Relaxed structures: amorphous Sc0.6Ti0.4O1.24N0.31 on 4H-SiC

The learned potential PET-MAD made the insulator by melting and quenching. DFT then relaxed each cell, the stacks only partly.

A periodic stack with two interfaces, and hydrogen caps where the channel is cut (C120H24N14O59Sc24Si120Ti16), relaxed in r2SCAN:
377
Lattice="9.2284 5.328 0 -9.2284 5.328 0 0 0 43.5301" pbc="T T T"
Si -0.02 5.318 0.01
Si -3.101 5.302 0.12
Si -1.56 7.937 0.05
C 1.53 4.423 0.548
C -0.017 1.745 0.584
C 3.044 1.777 0.612
C -4.639 4.424 0.636
C 4.606 4.429 0.615
C -3.119 7.092 0.63
C -0.005 7.086 0.626
C 3.068 7.1 0.631
C 6.148 7.053 0.607
C -1.542 9.722 0.613
C 1.518 9.767 0.646
C -1.544 4.417 0.652
Si 0 1.766 2.492
Si 3.067 1.777 2.501
Si -7.695 4.442 2.511
Si -4.624 4.435 2.519
Si -1.536 4.431 2.529
Si 1.537 4.434 2.488
Si 4.614 4.44 2.507
Si -3.088 7.104 2.527
Si 0.003 7.103 2.516
Si 3.077 7.106 2.51
Si 6.151 7.09 2.5
Si -1.534 9.761 2.509
C -1.538 0.888 3.142
C 1.538 0.888 3.142
C -6.152 3.552 3.142
C -3.076 3.552 3.142
C 0 3.552 3.142
C 3.076 3.552 3.142
C 6.152 3.552 3.142
C -4.614 6.216 3.142
C -1.538 6.216 3.142
C 1.538 6.216 3.142
C 4.614 6.216 3.142
C 0 8.88 3.142
Si -1.538 0.888 5.036
Si 1.538 0.888 5.036
Si -6.152 3.552 5.036
Si -3.076 3.552 5.036
Si 0 3.552 5.036
Si 3.076 3.552 5.036
Si 6.152 3.552 5.036
Si -4.614 6.216 5.036
Si -1.538 6.216 5.036
Si 1.538 6.216 5.036
Si 4.614 6.216 5.036
Si 0 8.88 5.036
C -3.076 1.776 5.666
C 0 1.776 5.666
C 3.076 1.776 5.666
C -7.69 4.44 5.666
C -4.614 4.44 5.666
C -1.538 4.44 5.666
C 1.538 4.44 5.666
C 4.614 4.44 5.666
C 7.69 4.44 5.666
C -3.076 7.104 5.666
C 0 7.104 5.666
C 3.076 7.104 5.666
Si -3.076 1.776 7.554
Si 0 1.776 7.554
Si 3.076 1.776 7.554
Si -7.69 4.44 7.554
Si -4.614 4.44 7.554
Si -1.538 4.44 7.554
Si 1.538 4.44 7.554
Si 4.614 4.44 7.554
Si 7.69 4.44 7.554
Si -3.076 7.104 7.554
Si 0 7.104 7.554
Si 3.076 7.104 7.554
C 0 0 8.178
C -4.614 2.664 8.178
C -1.538 2.664 8.178
C 1.538 2.664 8.178
C 4.614 2.664 8.178
C -6.152 5.328 8.178
C -3.076 5.328 8.178
C 0 5.328 8.178
C 3.076 5.328 8.178
C 6.152 5.328 8.178
C -1.538 7.992 8.178
C 1.538 7.992 8.178
Si 0 0 10.071
Si -4.614 2.664 10.071
Si -1.538 2.664 10.071
Si 1.538 2.664 10.071
Si 4.614 2.664 10.071
Si -6.152 5.328 10.071
Si -3.076 5.328 10.071
Si 0 5.328 10.071
Si 3.076 5.328 10.071
Si 6.152 5.328 10.071
Si -1.538 7.992 10.071
Si 1.538 7.992 10.071
C -3.076 1.776 10.702
C 0 1.776 10.702
C 3.076 1.776 10.702
C -7.69 4.44 10.702
C -4.614 4.44 10.702
C -1.538 4.44 10.702
C 1.538 4.44 10.702
C 4.614 4.44 10.702
C 7.69 4.44 10.702
C -3.076 7.104 10.702
C 0 7.104 10.702
C 3.076 7.104 10.702
H -3.076 1.776 11.772
H 0 1.776 11.772
H 3.076 1.776 11.772
H -7.69 4.44 11.772
H -4.614 4.44 11.772
H -1.538 4.44 11.772
H 1.538 4.44 11.772
H 4.614 4.44 11.772
H 7.69 4.44 11.772
H -3.076 7.104 11.772
H 0 7.104 11.772
H 3.076 7.104 11.772
H -3.076 1.776 15.632
H 0 1.776 15.632
H 3.076 1.776 15.632
H -7.69 4.44 15.632
H -4.614 4.44 15.632
H -1.538 4.44 15.632
H 1.538 4.44 15.632
H 4.614 4.44 15.632
H 7.69 4.44 15.632
H -3.076 7.104 15.632
H 0 7.104 15.632
H 3.076 7.104 15.632
C -3.076 1.776 16.702
C 0 1.776 16.702
C 3.076 1.776 16.702
C -7.69 4.44 16.702
C -4.614 4.44 16.702
C -1.538 4.44 16.702
C 1.538 4.44 16.702
C 4.614 4.44 16.702
C 7.69 4.44 16.702
C -3.076 7.104 16.702
C 0 7.104 16.702
C 3.076 7.104 16.702
Si 0 0 17.333
Si -4.614 2.664 17.333
Si -1.538 2.664 17.333
Si 1.538 2.664 17.333
Si 4.614 2.664 17.333
Si -6.152 5.328 17.333
Si -3.076 5.328 17.333
Si 0 5.328 17.333
Si 3.076 5.328 17.333
Si 6.152 5.328 17.333
Si -1.538 7.992 17.333
Si 1.538 7.992 17.333
C 0 0 19.227
C -4.614 2.664 19.227
C -1.538 2.664 19.227
C 1.538 2.664 19.227
C 4.614 2.664 19.227
C -6.152 5.328 19.227
C -3.076 5.328 19.227
C 0 5.328 19.227
C 3.076 5.328 19.227
C 6.152 5.328 19.227
C -1.538 7.992 19.227
C 1.538 7.992 19.227
Si -3.076 1.776 19.85
Si 0 1.776 19.85
Si 3.076 1.776 19.85
Si -7.69 4.44 19.85
Si -4.614 4.44 19.85
Si -1.538 4.44 19.85
Si 1.538 4.44 19.85
Si 4.614 4.44 19.85
Si 7.69 4.44 19.85
Si -3.076 7.104 19.85
Si 0 7.104 19.85
Si 3.076 7.104 19.85
C -3.076 1.776 21.738
C 0 1.776 21.738
C 3.076 1.776 21.738
C -7.69 4.44 21.738
C -4.614 4.44 21.738
C -1.538 4.44 21.738
C 1.538 4.44 21.738
C 4.614 4.44 21.738
C 7.69 4.44 21.738
C -3.076 7.104 21.738
C 0 7.104 21.738
C 3.076 7.104 21.738
Si -1.538 0.888 22.369
Si 1.538 0.888 22.369
Si -6.152 3.552 22.369
Si -3.076 3.552 22.369
Si 0 3.552 22.369
Si 3.076 3.552 22.369
Si 6.152 3.552 22.369
Si -4.614 6.216 22.369
Si -1.538 6.216 22.369
Si 1.538 6.216 22.369
Si 4.614 6.216 22.369
Si 0 8.88 22.369
C -1.538 0.888 24.262
C 1.538 0.888 24.262
C -6.152 3.552 24.262
C -3.076 3.552 24.262
C 0 3.552 24.262
C 3.076 3.552 24.262
C 6.152 3.552 24.262
C -4.614 6.216 24.262
C -1.538 6.216 24.262
C 1.538 6.216 24.262
C 4.614 6.216 24.262
C 0 8.88 24.262
Si -3.076 7.109 24.849
Si -3.071 1.778 24.897
Si 0.004 1.78 24.914
Si -7.69 4.44 24.905
Si -4.614 4.438 24.884
Si -1.529 4.441 24.878
Si 1.542 4.44 24.902
Si 4.61 4.441 24.893
Si 7.694 4.446 24.902
Si -6.153 7.102 24.898
Si 0.002 7.108 24.893
Si 3.079 7.105 24.91
C -1.509 4.468 26.746
C -3.07 7.127 26.715
C -3.06 1.788 26.774
C 0.02 1.8 26.814
C -7.679 4.446 26.796
C 4.614 4.446 26.805
C -4.598 4.454 26.771
C 1.562 4.451 26.801
C 7.696 4.457 26.812
C -6.138 7.107 26.805
C 0.01 7.122 26.788
C 3.094 7.119 26.835
Si -3.046 5.353 27.272
Si -4.568 2.693 27.42
Si -1.532 2.711 27.449
Si 1.562 2.68 27.437
Si -6.134 5.324 27.445
Si 0.02 5.342 27.424
Si 3.086 5.342 27.438
Si 6.149 5.356 27.41
Si -4.592 7.984 27.354
Si -1.541 7.992 27.355
Si 1.542 8.008 27.427
Si 0.023 0.023 27.466
O -3.018 5.497 28.923
O 0.146 5.429 29.035
O -1.724 7.951 29.016
O -4.452 2.73 29.061
O 1.649 2.709 29.108
N -1.55 2.871 29.126
O -6.157 5.26 29.065
O 3.123 5.34 29.148
O 6.055 5.338 29.057
O -4.518 7.914 29.065
O 1.537 7.99 29.106
N 0.038 0.032 29.186
Ti -3.102 7.041 30.045
Sc -0.131 1.902 30.137
Sc -2.87 3.869 30.23
Sc -7.52 4.427 30.194
Sc 7.614 4.53 30.203
Sc 3.191 3.459 30.261
Sc 1.359 6.279 30.285
Sc 4.752 6.459 30.351
O 7.532 6.201 31.285
O -3.231 5.732 31.38
O -2.493 8.273 31.364
O -3.834 2.666 31.616
O 4.662 4.742 31.591
O 3.029 6.929 31.565
O -0.096 9.248 31.556
O 3.769 2.179 31.742
O 1.828 4.292 31.685
O 1.023 1.418 31.841
N -0.017 6.353 31.885
O -6.798 4.339 32.109
N -1.401 3.828 32.178
Ti -0.803 7.803 32.578
Sc -2.236 1.982 32.77
Ti 0.133 4.608 32.754
Ti 2.286 2.209 32.92
Sc 5.303 3.206 32.892
Sc -5.336 3.34 32.883
Sc 3.181 5.437 32.851
Sc -8.533 5.023 33.111
Ti -2.582 5.348 33.149
O -2.415 7.204 33.658
O 3.527 3.564 33.846
O 0.947 3.189 34.029
N -3.966 4.685 34.075
O -7.03 6.133 34.094
O 0.135 8.513 34.071
O -0.801 5.387 34.234
O 5.458 6.923 34.176
N -1.052 0.931 34.33
O 6.202 4.149 34.528
O 2.106 5.866 34.471
O 3.259 8.634 34.923
Ti 6.581 5.739 35.276
Ti -0.186 2.243 35.401
Sc 1.605 7.637 35.436
Sc 2.501 4.082 35.526
Sc -5.755 5.465 35.533
Sc -3.906 3.113 35.734
O -1.773 3.33 35.766
Sc -1.815 8.192 35.889
Ti -0.719 4.883 36.005
O 3.199 2.092 36.36
O 0.742 3.996 36.496
O 0.104 8.487 36.739
O 5.779 6.76 36.79
O 0.184 1.433 36.851
O 7.291 4.754 36.863
O 3.793 4.58 36.973
O -7.082 4.856 36.958
N -1.139 6.291 37.043
O -3.415 7.677 36.983
O -4.434 4.675 37.078
O 1.844 6.642 37.141
Ti 4.174 2.757 37.733
Sc 0.167 10.332 37.735
Sc -2.967 6.006 38.182
Ti 6.186 5.653 38.333
Ti 0.283 7.23 38.276
Ti -5.985 5.046 38.431
Ti 2.876 5.453 38.435
N -4.915 6.553 38.965
O 7.742 6.053 39.248
N 4.386 6.156 39.236
O 3.158 3.688 39.316
O 6.033 4.025 39.265
O 0.19 8.941 39.28
O -7.641 5.985 39.444
O -1.452 7.066 39.447
O -6.205 3.656 39.54
O 1.468 6.28 39.47
O -2.363 4.658 39.633
Sc -1.497 9.285 40.521
Sc 3.041 1.806 40.633
Sc -0.162 1.629 40.692
Sc 4.611 4.497 40.731
Sc 3.08 7.233 40.752
Ti -7.596 4.42 40.909
Ti -1.549 6.015 40.933
Ti -3.054 3.497 41.018
N -0.086 10.532 41.712
O 1.41 2.554 41.783
N -4.518 2.73 41.803
N -1.607 2.697 41.779
N -6.311 5.426 41.806
N 1.577 8.128 41.822
O 4.439 2.735 41.858
O 6.235 5.015 41.851
O -0.164 5.395 41.873
O 3.213 5.455 41.883
O -1.649 7.743 41.916
O -3.013 5.244 41.972
Si 1.501 2.632 43.45
Si -1.56 2.631 43.515
Si 4.563 2.66 43.52
Si -6.183 5.323 43.502
Si 3.082 5.344 43.525
Si 6.165 5.266 43.493
Si 1.536 8.005 43.516
Si 4.618 7.971 43.514
Si -0.019 10.606 43.467

A periodic stack with two interfaces, and hydrogen caps where the channel is cut (C120H24N14O59Sc24Si120Ti16), relaxed in r2SCAN:
377
Lattice="9.2284 5.328 0 -9.2284 5.328 0 0 0 43.5167" pbc="T T T"
Si -6.17 5.337 0.003
Si -3.122 5.314 0.017
Si -1.542 7.957 0.009
Si 1.504 7.992 0.031
C -0.04 1.778 0.564
C 3.045 1.777 0.625
C -4.644 4.434 0.645
C -1.55 4.448 0.579
C 1.538 4.445 0.594
C 4.595 4.442 0.606
C -3.115 7.098 0.59
C 3.059 7.104 0.588
C 6.134 7.097 0.594
C -1.552 9.747 0.621
C 1.524 9.771 0.611
C -0.006 7.095 0.673
Si -0.01 1.776 2.487
Si 3.07 1.777 2.508
Si -4.622 4.437 2.521
Si -1.538 4.44 2.5
Si 1.541 4.441 2.498
Si 4.61 4.438 2.501
Si -3.085 7.104 2.502
Si 0 7.103 2.532
Si 3.075 7.101 2.504
Si 6.152 7.101 2.5
Si -1.538 9.763 2.502
Si 1.534 9.769 2.505
C -1.538 0.888 3.142
C 1.538 0.888 3.142
C -6.152 3.552 3.142
C -3.076 3.552 3.142
C 0 3.552 3.142
C 3.076 3.552 3.142
C 6.152 3.552 3.142
C -4.614 6.216 3.142
C -1.538 6.216 3.142
C 1.538 6.216 3.142
C 4.614 6.216 3.142
C 0 8.88 3.142
Si -1.538 0.888 5.036
Si 1.538 0.888 5.036
Si -6.152 3.552 5.036
Si -3.076 3.552 5.036
Si 0 3.552 5.036
Si 3.076 3.552 5.036
Si 6.152 3.552 5.036
Si -4.614 6.216 5.036
Si -1.538 6.216 5.036
Si 1.538 6.216 5.036
Si 4.614 6.216 5.036
Si 0 8.88 5.036
C -3.076 1.776 5.666
C 0 1.776 5.666
C 3.076 1.776 5.666
C -7.69 4.44 5.666
C -4.614 4.44 5.666
C -1.538 4.44 5.666
C 1.538 4.44 5.666
C 4.614 4.44 5.666
C 7.69 4.44 5.666
C -3.076 7.104 5.666
C 0 7.104 5.666
C 3.076 7.104 5.666
Si -3.076 1.776 7.554
Si 0 1.776 7.554
Si 3.076 1.776 7.554
Si -7.69 4.44 7.554
Si -4.614 4.44 7.554
Si -1.538 4.44 7.554
Si 1.538 4.44 7.554
Si 4.614 4.44 7.554
Si 7.69 4.44 7.554
Si -3.076 7.104 7.554
Si 0 7.104 7.554
Si 3.076 7.104 7.554
C 0 0 8.178
C -4.614 2.664 8.178
C -1.538 2.664 8.178
C 1.538 2.664 8.178
C 4.614 2.664 8.178
C -6.152 5.328 8.178
C -3.076 5.328 8.178
C 0 5.328 8.178
C 3.076 5.328 8.178
C 6.152 5.328 8.178
C -1.538 7.992 8.178
C 1.538 7.992 8.178
Si 0 0 10.071
Si -4.614 2.664 10.071
Si -1.538 2.664 10.071
Si 1.538 2.664 10.071
Si 4.614 2.664 10.071
Si -6.152 5.328 10.071
Si -3.076 5.328 10.071
Si 0 5.328 10.071
Si 3.076 5.328 10.071
Si 6.152 5.328 10.071
Si -1.538 7.992 10.071
Si 1.538 7.992 10.071
C -3.076 1.776 10.702
C 0 1.776 10.702
C 3.076 1.776 10.702
C -7.69 4.44 10.702
C -4.614 4.44 10.702
C -1.538 4.44 10.702
C 1.538 4.44 10.702
C 4.614 4.44 10.702
C 7.69 4.44 10.702
C -3.076 7.104 10.702
C 0 7.104 10.702
C 3.076 7.104 10.702
H -3.076 1.776 11.772
H 0 1.776 11.772
H 3.076 1.776 11.772
H -7.69 4.44 11.772
H -4.614 4.44 11.772
H -1.538 4.44 11.772
H 1.538 4.44 11.772
H 4.614 4.44 11.772
H 7.69 4.44 11.772
H -3.076 7.104 11.772
H 0 7.104 11.772
H 3.076 7.104 11.772
H -3.076 1.776 15.632
H 0 1.776 15.632
H 3.076 1.776 15.632
H -7.69 4.44 15.632
H -4.614 4.44 15.632
H -1.538 4.44 15.632
H 1.538 4.44 15.632
H 4.614 4.44 15.632
H 7.69 4.44 15.632
H -3.076 7.104 15.632
H 0 7.104 15.632
H 3.076 7.104 15.632
C -3.076 1.776 16.702
C 0 1.776 16.702
C 3.076 1.776 16.702
C -7.69 4.44 16.702
C -4.614 4.44 16.702
C -1.538 4.44 16.702
C 1.538 4.44 16.702
C 4.614 4.44 16.702
C 7.69 4.44 16.702
C -3.076 7.104 16.702
C 0 7.104 16.702
C 3.076 7.104 16.702
Si 0 0 17.333
Si -4.614 2.664 17.333
Si -1.538 2.664 17.333
Si 1.538 2.664 17.333
Si 4.614 2.664 17.333
Si -6.152 5.328 17.333
Si -3.076 5.328 17.333
Si 0 5.328 17.333
Si 3.076 5.328 17.333
Si 6.152 5.328 17.333
Si -1.538 7.992 17.333
Si 1.538 7.992 17.333
C 0 0 19.227
C -4.614 2.664 19.227
C -1.538 2.664 19.227
C 1.538 2.664 19.227
C 4.614 2.664 19.227
C -6.152 5.328 19.227
C -3.076 5.328 19.227
C 0 5.328 19.227
C 3.076 5.328 19.227
C 6.152 5.328 19.227
C -1.538 7.992 19.227
C 1.538 7.992 19.227
Si -3.076 1.776 19.85
Si 0 1.776 19.85
Si 3.076 1.776 19.85
Si -7.69 4.44 19.85
Si -4.614 4.44 19.85
Si -1.538 4.44 19.85
Si 1.538 4.44 19.85
Si 4.614 4.44 19.85
Si 7.69 4.44 19.85
Si -3.076 7.104 19.85
Si 0 7.104 19.85
Si 3.076 7.104 19.85
C -3.076 1.776 21.738
C 0 1.776 21.738
C 3.076 1.776 21.738
C -7.69 4.44 21.738
C -4.614 4.44 21.738
C -1.538 4.44 21.738
C 1.538 4.44 21.738
C 4.614 4.44 21.738
C 7.69 4.44 21.738
C -3.076 7.104 21.738
C 0 7.104 21.738
C 3.076 7.104 21.738
Si -1.538 0.888 22.369
Si 1.538 0.888 22.369
Si -6.152 3.552 22.369
Si -3.076 3.552 22.369
Si 0 3.552 22.369
Si 3.076 3.552 22.369
Si 6.152 3.552 22.369
Si -4.614 6.216 22.369
Si -1.538 6.216 22.369
Si 1.538 6.216 22.369
Si 4.614 6.216 22.369
Si 0 8.88 22.369
C -1.538 0.888 24.262
C 1.538 0.888 24.262
C -6.152 3.552 24.262
C -3.076 3.552 24.262
C 0 3.552 24.262
C 3.076 3.552 24.262
C 6.152 3.552 24.262
C -4.614 6.216 24.262
C -1.538 6.216 24.262
C 1.538 6.216 24.262
C 4.614 6.216 24.262
C 0 8.88 24.262
Si -3.073 1.777 24.892
Si 0.003 1.778 24.893
Si 3.075 1.777 24.901
Si -4.607 4.443 24.902
Si -1.542 4.438 24.9
Si 1.541 4.436 24.89
Si 4.613 4.447 24.912
Si 7.691 4.442 24.904
Si -3.075 7.104 24.887
Si -0.003 7.096 24.894
Si 3.085 7.106 24.909
Si 1.542 9.761 24.893
C -3.058 1.782 26.769
C 0.019 1.779 26.783
C -1.546 4.437 26.798
C 1.55 4.434 26.772
C -4.589 4.459 26.804
C 4.612 4.462 26.826
C -6.146 7.105 26.801
C -3.066 7.119 26.767
C -0.003 7.078 26.793
C 3.109 7.122 26.831
C 1.558 9.747 26.79
C -1.52 9.774 26.814
Si -4.551 2.688 27.435
Si -1.523 2.654 27.426
Si 1.544 2.663 27.424
Si -9.184 5.336 27.396
Si -6.138 5.324 27.403
Si -0.001 5.282 27.398
Si 3.057 5.347 27.434
Si -3.053 5.372 27.444
Si -4.592 7.998 27.41
Si -1.537 7.983 27.392
Si 1.534 7.963 27.413
Si 6.162 5.356 27.451
O 4.636 2.705 29.036
O -9.071 5.322 29.033
O 1.458 7.75 29.046
O 1.532 2.695 29.102
O -4.329 2.794 29.086
O 0.047 5.113 29.05
O -6.124 5.283 29.055
O 2.867 5.341 29.107
O -3.068 5.513 29.092
O -1.574 8 29.052
N -1.466 2.657 29.159
N 6.242 5.5 29.174
Sc 3.284 3.524 30.125
Sc -1.364 9.8 30.122
Ti -0.167 3.442 30.243
Sc -4.582 4.556 30.187
Ti 1.407 6.309 30.187
Ti 6.32 6.996 30.188
Sc -7.589 5.707 30.554
Ti -2.224 6.946 30.62
O -0.519 6.491 31.206
O 1.253 4.53 31.27
O 3.025 1.823 31.445
O 0.498 2.023 31.513
O 0.369 9.709 31.501
O 7.444 6.101 31.569
O 5.043 7.273 31.601
N -2.433 8.504 31.563
O -1.444 3.554 31.697
N -6.047 4.519 31.676
O -3.508 5.799 31.661
N 2.174 6.997 31.765
O 3.825 4.412 31.901
Sc 2.026 3.208 32.651
Ti 3.98 6.307 32.685
Ti -0.923 1.964 32.829
Ti 2.264 8.653 32.846
Sc 0.588 6.098 32.948
Sc -0.957 9.312 32.91
Ti -5.476 5.878 32.958
Sc 5.224 3.492 33.084
Sc -2.398 4.723 33.11
O 0.483 8.163 33.844
O 5.211 5.355 33.949
N 3.691 2.26 33.996
O 0.554 2.744 34.036
O -6.893 5.066 34.004
O 2.085 5.104 34.007
O -1.103 5.872 34.04
N 3.472 7.644 34.001
O -2.158 2.918 34.114
O -4.123 5.023 34.148
O 8.413 5.722 34.13
O -2.361 8.549 34.374
Sc -4.168 2.942 35.38
Sc -8.336 5.013 35.363
Sc 6.651 5.058 35.437
Sc 2.307 2.951 35.493
Sc -0.955 7.401 35.456
Ti 2.516 6.19 35.604
Sc -0.804 2.575 35.809
Sc -4.246 6.213 35.825
O 0.888 6.689 36.276
O -0.736 9.397 36.309
O 0.99 1.44 36.37
N -2.574 1.642 36.523
N 2.647 4.67 36.64
O -4.615 4.461 36.704
O -2.442 6.619 36.717
O 3.752 7.324 36.694
O -5.563 7.399 36.821
O -0.338 3.984 36.998
O 5.63 4.604 37.109
O -7.41 4.363 37.232
Sc 0.865 5.2 37.86
Sc 3.975 3.855 38.045
Ti 3.307 8.744 37.972
Ti 6.003 6.21 38.104
Sc -6.775 6.317 38.096
Sc -0.175 9.969 38.179
Ti -2.28 6.388 38.61
O 7.473 5.61 39.08
O -0.531 6.202 39.145
O 0.901 0.701 39.291
O -3.779 2.399 39.331
O 1.962 4.319 39.321
O -5.85 4.941 39.261
O 4.557 5.325 39.337
O -3.232 5.093 39.442
N 2.672 7.67 39.381
O -2.965 7.821 39.392
O 3.447 2.297 39.465
O -0.041 8.757 39.682
Ti 3.92 6.762 40.368
Sc -7.509 4.352 40.64
Sc -4.664 6.282 40.574
Sc -1.989 9.455 40.648
Sc -0.083 1.657 40.78
Ti -3.217 3.512 40.805
Ti 2.753 3.606 40.801
Ti -0.063 7.082 40.889
N 1.47 2.723 41.741
N -0.024 10.6 41.732
N -4.568 2.713 41.756
O 4.406 2.662 41.842
O -1.701 2.755 41.755
O 3.136 5.34 41.787
N -1.427 7.825 41.815
O -3.269 5.188 41.888
O 6.168 5.225 41.868
O -6.14 5.351 41.864
O 0.084 5.51 41.872
O 1.426 7.984 41.882
Si -0.03 10.628 43.441
Si -1.586 2.675 43.484
Si 1.512 2.665 43.476
Si 4.565 2.67 43.493
Si 0.008 5.348 43.503
Si 3.077 5.336 43.476
Si 6.146 5.301 43.486
Si 4.594 8 43.502
